Relaxed structures: R-3m Bi4Se3(0001) on I4/mmm In(101)

4 cells of Bi4Se3(0001) on 7 of In(101), with [11-20] along [15-1]; the film is strained by +3.0% and +2.3% in the plane and −4.4% along its normal. The learned potential PET-MAD placed the film on the substrate, for up to three pairs of terminations. DFT then relaxed up to 6 Å on each side of the interface, with the rest of the substrate held and the rest of the film rigid, and the same atoms of each slab alone.

The strained slab of R-3m Bi4Se3(0001) alone (16 Bi and 12 Se atoms), relaxed in r2SCAN+rVV10:
28
Lattice="-8.2675 2.8819 0 -6.614 -5.7638 0 0 0 24" pbc="T T F"
Bi -6.585 -2.918 6.724
Bi -10.719 -1.477 6.723
Bi -3.278 -0.036 6.724
Bi -7.412 1.405 6.724
Bi -9.074 -3.402 8.389
Bi -13.208 -1.961 8.389
Bi -5.767 -0.52 8.389
Bi -9.901 0.921 8.389
Se -7.455 -5.332 10.838
Se -11.588 -3.892 10.838
Se -4.148 -2.451 10.838
Se -8.281 -1.01 10.838
Bi -6.633 -2.934 12.295
Bi -10.767 -1.493 12.295
Bi -3.326 -0.052 12.295
Bi -7.46 1.388 12.295
Se -9.114 -3.415 14.056
Se -13.248 -1.974 14.056
Se -5.807 -0.533 14.056
Se -9.941 0.908 14.056
Bi -7.466 -5.341 15.897
Bi -11.6 -3.9 15.897
Bi -4.159 -2.459 15.897
Bi -8.293 -1.018 15.897
Se -6.64 -2.941 17.289
Se -10.774 -1.5 17.289
Se -3.333 -0.059 17.289
Se -7.467 1.382 17.289

The interface (16 Bi, 35 In and 12 Se atoms), relaxed in r2SCAN+rVV10:
63
Lattice="-8.2675 2.8819 0 -6.614 -5.7638 0 0 0 38.4" pbc="T T F"
In -8.268 -4.714 7.124
In -13.228 -1.832 7.124
In -9.921 -1.832 7.124
In -6.614 -1.832 7.124
In -3.307 -1.832 7.124
In -8.268 1.05 7.124
In -4.96 1.05 7.124
In -6.614 -5.7 9.831
In -11.574 -2.818 9.831
In -8.267 -2.818 9.831
In -4.96 -2.818 9.831
In -9.921 0.064 9.831
In -6.614 0.064 9.831
In -3.307 0.064 9.831
In -9.921 -3.795 12.462
In -6.614 -3.795 12.462
In -11.575 -0.913 12.462
In -8.268 -0.913 12.462
In -4.96 -0.913 12.462
In -1.653 -0.913 12.462
In -6.614 1.969 12.462
In -8.225 -4.697 15.108
In -13.2 -1.9 15.13
In -9.899 -1.884 15.062
In -3.258 -1.865 15.069
In -6.575 -1.833 15.095
In -8.279 1.016 15.09
In -4.95 0.999 15.084
In -4.748 -2.792 17.733
In -14.692 -2.808 17.803
In -11.341 -2.779 17.798
In -8.028 -2.791 17.819
In -9.717 0.054 17.805
In -6.422 0.11 17.845
In -3.106 0.075 17.762
Se -8.816 -3.615 20.648
Se -12.971 -2.207 20.625
Se -5.568 -0.738 20.642
Se -9.652 0.657 20.679
Bi -7.187 -5.527 22.13
Bi -3.878 -2.705 22.127
Bi -8.018 -1.249 22.128
Bi -4.754 1.634 22.129
Se -3.066 -0.288 23.848
Se -6.357 -3.186 23.858
Se -10.538 -1.715 23.853
Se -7.18 1.18 23.858
Bi -8.885 -3.655 25.684
Bi -13.019 -2.214 25.684
Bi -5.578 -0.773 25.684
Bi -9.712 0.668 25.684
Se -3.927 -2.696 27.126
Se -8.06 -1.255 27.126
Se -0.62 0.186 27.126
Se -4.753 1.627 27.126
Bi -6.413 -3.178 29.572
Bi -10.546 -1.737 29.572
Bi -3.106 -0.296 29.572
Bi -7.239 1.145 29.572
Bi -8.896 -3.661 31.255
Bi -13.03 -2.22 31.255
Bi -5.589 -0.779 31.255
Bi -9.723 0.661 31.255

The strained slab of R-3m Bi4Se3(0001) alone (16 Bi and 12 Se atoms), relaxed in r2SCAN+rVV10:
28
Lattice="-8.2675 2.8819 0 -6.614 -5.7638 0 0 0 24" pbc="T T F"
Se -8.845 -3.647 6.717
Se -12.977 -2.203 6.718
Se -5.533 -0.764 6.718
Se -9.67 0.676 6.72
Bi -3.881 -2.685 8.112
Bi -8.017 -1.247 8.113
Bi -0.577 0.195 8.11
Bi -4.711 1.637 8.112
Se -6.373 -3.172 9.949
Se -10.505 -1.734 9.951
Se -3.064 -0.292 9.951
Se -7.199 1.147 9.951
Bi -8.861 -3.661 11.712
Bi -12.994 -2.22 11.712
Bi -5.554 -0.779 11.712
Bi -9.687 0.662 11.712
Se -3.902 -2.702 13.154
Se -8.036 -1.261 13.154
Se -0.595 0.18 13.154
Se -4.729 1.621 13.154
Bi -6.388 -3.184 15.6
Bi -10.522 -1.743 15.6
Bi -3.081 -0.302 15.6
Bi -7.215 1.139 15.6
Bi -8.872 -3.668 17.283
Bi -13.006 -2.227 17.283
Bi -5.565 -0.786 17.283
Bi -9.699 0.655 17.283
